Relaxed surfaces of GaIn2N3 (Cmc21)

Miller indices refer to the conventional cell with roughly a = 10.3 Å, b = 5.9 Å, c = 5.5 Å. A slab's termination, or an adsorbate's site, needn't be the most stable one. Unless it was free, the lattice is the bulk crystal's, which may come from another functional.

A (310) slab (8 Ga, 16 In and 24 N atoms), relaxed in r2SCAN+rVV10:
48
Lattice="5.4983 0 0 0 10.2528 0 0 0 24.4962" pbc="T T F"
N 2.179 1.725 7.143
In 0.151 1.705 7.447
N 2.159 5.263 7.391
In 0.12 5.225 7.54
N 1.914 8.421 7.462
Ga 0.124 8.513 7.709
Ga 2.694 6.879 8.224
N 4.654 6.979 8.247
In 2.712 10.215 8.169
N 4.853 10.154 8.229
In 2.721 3.434 8.254
N 4.871 3.432 8.414
N 2.139 6.845 10.151
N 2.143 0.131 10.323
In 5.488 0.065 10.343
N 1.939 3.296 10.336
Ga 5.495 3.393 10.315
In 5.484 6.847 10.309
Ga 2.721 1.751 11.204
N 4.68 1.86 11.177
N 4.879 5.004 11.193
In 2.716 5.088 11.216
In 2.713 8.558 11.291
N 4.879 8.568 11.42
N 2.129 1.713 13.076
In 5.462 1.722 13.206
In 5.465 5.192 13.28
N 2.13 5.277 13.303
N 1.931 8.421 13.319
Ga 5.47 8.53 13.293
In 2.735 3.433 14.187
Ga 2.746 6.888 14.182
N 4.688 6.984 14.16
N 4.892 10.149 14.173
In 2.739 10.215 14.153
N 4.888 3.436 14.345
N 2.122 6.848 16.082
N 1.905 3.302 16.249
In 5.47 6.847 16.242
N 2.104 0.126 16.268
In 5.461 0.066 16.327
Ga 5.443 3.401 16.272
Ga 2.873 1.768 16.787
N 4.663 1.859 17.034
In 2.869 5.055 16.956
In 2.9 8.576 17.049
N 4.908 5.018 17.105
N 4.929 8.555 17.354

A (010) slab (8 Ga, 16 In and 24 N atoms), relaxed in r2SCAN+rVV10:
48
Lattice="5.4983 0 0 0 10.2632 0 0 0 24.5093" pbc="T T F"
N 4.684 0 7.209
N 4.908 3.546 7.39
N 4.908 6.717 7.39
Ga 2.925 0 7.642
In 2.872 3.449 7.564
In 2.872 6.814 7.564
N 2.108 1.592 8.246
In 5.466 1.683 8.178
In 5.466 8.58 8.178
N 2.108 8.671 8.246
Ga 5.453 5.132 8.279
N 1.918 5.132 8.453
N 4.682 5.132 10.135
N 4.888 1.589 10.337
Ga 2.739 5.132 10.285
N 4.888 8.674 10.337
In 2.735 1.675 10.369
In 2.735 8.588 10.369
N 2.125 3.547 11.203
In 5.46 3.457 11.213
N 2.125 6.716 11.203
In 5.46 6.806 11.213
Ga 5.466 0 11.276
N 1.926 0 11.43
N 4.676 0 13.079
Ga 2.717 0 13.233
In 2.711 3.457 13.296
N 4.874 3.547 13.306
N 4.874 6.716 13.306
In 2.711 6.806 13.296
In 5.485 1.675 14.14
In 5.485 8.588 14.14
N 2.139 1.589 14.173
Ga 5.488 5.132 14.224
N 2.139 8.674 14.173
N 1.933 5.132 14.374
N 4.667 5.132 16.056
Ga 2.704 5.132 16.23
N 4.857 1.592 16.263
In 2.717 1.683 16.331
In 2.717 8.58 16.331
N 4.857 8.671 16.263
Ga 0.176 0 16.867
In 0.123 3.449 16.945
In 0.123 6.814 16.945
N 2.159 3.546 17.119
N 2.159 6.717 17.119
N 1.935 0 17.3

A (100) slab (6 Ga, 12 In and 18 N atoms), relaxed in r2SCAN+rVV10 with the first 12 atoms held:
36
Lattice="5.4983 0 0 0 5.9175 0 0 0 28.1474" pbc="T T F"
N 1.952 0.833 12.302
Ga 5.495 0.947 12.302
Ga 2.746 4.971 12.302
N 4.701 5.085 12.302
N 4.902 1.902 13.889
N 2.153 4.015 13.889
In 2.739 1.944 13.973
In 5.489 3.974 13.973
In 5.489 1.015 15.762
N 2.153 1.057 15.846
In 2.739 4.902 15.762
N 4.902 4.861 15.846
N 4.669 2.112 7.198
N 1.92 3.805 7.198
Ga 2.859 2.239 7.449
Ga 0.11 3.678 7.449
In 5.493 0.979 8.787
N 2.142 1.059 8.764
In 2.743 4.938 8.787
N 4.892 4.859 8.764
N 4.912 1.886 10.701
In 2.749 1.956 10.652
In 0 3.961 10.652
N 2.163 4.032 10.701
Ga 2.751 2.018 17.424
N 4.705 2.122 17.43
N 1.956 3.796 17.43
Ga 0.002 3.899 17.424
N 2.15 1.053 19.024
N 4.899 4.864 19.024
In 5.492 1.004 19.129
In 2.743 4.913 19.129
In 2.874 2.101 20.761
In 0.125 3.817 20.761
N 4.919 1.862 21.005
N 2.169 4.056 21.005

A (110) slab (6 Ga, 12 In and 18 N atoms), relaxed in r2SCAN+rVV10:
36
Lattice="5.4983 0 0 0 5.9235 0 0 0 28.2762" pbc="T T F"
N 4.66 4.042 7.208
N 2.144 2.076 7.26
In 0.091 2.202 7.402
Ga 2.882 3.753 7.564
N 2.121 4.867 8.912
In 2.733 0.99 8.995
In 5.47 4.951 8.951
N 4.888 1.075 9.106
Ga 5.488 1.969 10.748
N 4.891 3.822 10.729
N 1.945 1.889 10.832
In 2.728 3.894 10.765
N 4.689 1.071 12.283
Ga 2.732 1.015 12.381
In 5.474 4.994 12.432
N 2.138 5.087 12.447
N 2.142 1.915 14.004
In 5.478 1.969 14.078
In 2.728 3.979 14.199
N 4.891 4.032 14.272
N 4.888 0.86 15.829
In 2.725 0.954 15.845
Ga 5.482 4.933 15.895
N 1.94 4.876 15.993
N 4.694 4.059 17.444
N 2.142 2.126 17.547
In 5.478 2.053 17.511
Ga 2.739 3.979 17.528
N 2.138 4.873 19.17
In 2.72 0.996 19.325
In 5.482 4.957 19.281
N 4.87 1.08 19.364
Ga 0.132 2.195 20.712
In 2.841 3.746 20.875
N 4.893 3.871 21.016
N 1.911 1.905 21.069
